Relaxed structures: GaAs0.3125Sb0.6875/GaSb on GaAs0.3125Sb0.6875(001)

Each layer is strained to the substrate's lattice, and an alloy is one quasirandom cell.

Bulk GaSb, strained in its (001) plane (GaSb), relaxed in r2SCAN+rVV10:
{"group": "I-4m2", "cell": {"a": 4.219, "c": 6.232}, "sites": [["Ga", "2a", 0, 0, 0], ["Sb", "2d", 0, 0.5, 0.75]]}

A superlattice of the two layers (9 As, 48 Ga and 39 Sb atoms), relaxed in r2SCAN:
96
Lattice="8.4372 0 0 0 8.4372 0 0 0 36.595" pbc="T T T"
Ga 0.002 4.249 0.713
Ga 4.217 4.215 0.763
Ga 0.089 8.406 0.84
Ga 4.122 8.436 0.879
Sb 2.086 4.23 2.281
Sb 6.352 4.238 2.289
As 2.084 8.411 2.317
Sb 6.345 8.42 2.343
Ga 2.017 2.019 3.723
Ga 6.441 2.132 3.835
Ga 2.1 6.399 3.804
Ga 6.333 6.307 3.911
As 0.045 2.112 5.23
Sb 4.194 2.111 5.214
As 0.031 6.327 5.23
As 4.184 6.319 5.226
Ga 0.093 4.229 6.635
Ga 4.215 8.34 6.634
Ga 0.015 8.433 6.572
Ga 4.113 4.306 6.695
As 2.093 4.239 8.129
Sb 6.345 8.421 8.143
Sb 6.333 4.235 8.157
Sb 2.101 8.426 8.152
Ga 2.108 2.219 9.585
Ga 2.097 6.225 9.606
Ga 6.324 2.094 9.7
Ga 6.338 6.344 9.725
Sb 0.037 2.112 11.216
Sb 4.177 2.114 11.217
Sb 0.04 6.325 11.215
Sb 4.178 6.324 11.224
Ga 4.087 0.003 12.814
Ga 4.218 4.215 12.777
Ga 8.435 4.233 12.751
Ga 0.121 8.42 12.792
Sb 6.339 8.425 14.246
Sb 2.091 4.225 14.305
Sb 6.343 4.234 14.313
As 2.087 8.42 14.303
Ga 2.019 2.01 15.735
Ga 6.432 2.088 15.802
Ga 2.103 6.413 15.801
Ga 6.329 6.353 15.869
As 0.022 2.081 17.213
Sb 4.208 2.086 17.218
As 0.013 6.354 17.206
As 4.202 6.359 17.209
Ga 0.024 4.227 18.556
Ga 4.195 4.325 18.631
Ga 0.003 8.428 18.603
Ga 4.218 8.339 18.686
Sb 6.346 4.242 20.145
Sb 2.091 4.243 20.189
Sb 2.09 8.415 20.205
Sb 6.349 8.415 20.2
Ga 2.11 2.113 21.731
Ga 6.328 2.123 21.715
Ga 2.083 6.327 21.781
Ga 6.358 6.315 21.762
Sb 4.223 2.115 23.294
Sb 8.434 2.115 23.296
Sb 4.224 6.324 23.304
Sb 8.434 6.324 23.355
Ga 4.222 0.003 24.865
Ga 8.436 0.016 24.882
Ga 0 4.204 24.888
Ga 4.221 4.217 24.871
Sb 2.114 0.005 26.442
Sb 6.325 0.005 26.442
Sb 2.114 4.214 26.441
Sb 6.325 4.214 26.442
Ga 2.112 2.113 28.012
Ga 6.327 2.111 28.008
Ga 2.11 6.324 28.006
Ga 6.328 6.327 28.002
Sb 4.223 2.116 29.57
Sb 8.434 2.115 29.574
Sb 4.222 6.322 29.572
Sb 8.434 6.322 29.572
Ga 0.001 0 31.128
Ga 4.218 0.004 31.119
Ga 4.233 4.215 31.147
Ga 8.423 4.218 31.153
Sb 2.115 0.004 32.681
Sb 6.323 0.005 32.682
Sb 2.113 4.215 32.694
Sb 6.323 4.213 32.747
Ga 2.126 6.333 34.239
Ga 2.109 2.104 34.256
Ga 6.328 2.075 34.296
Ga 6.314 6.362 34.274
Sb 0.018 2.078 35.842
Sb 4.199 2.077 35.845
Sb 0.019 6.362 35.785
Sb 4.202 6.355 35.845
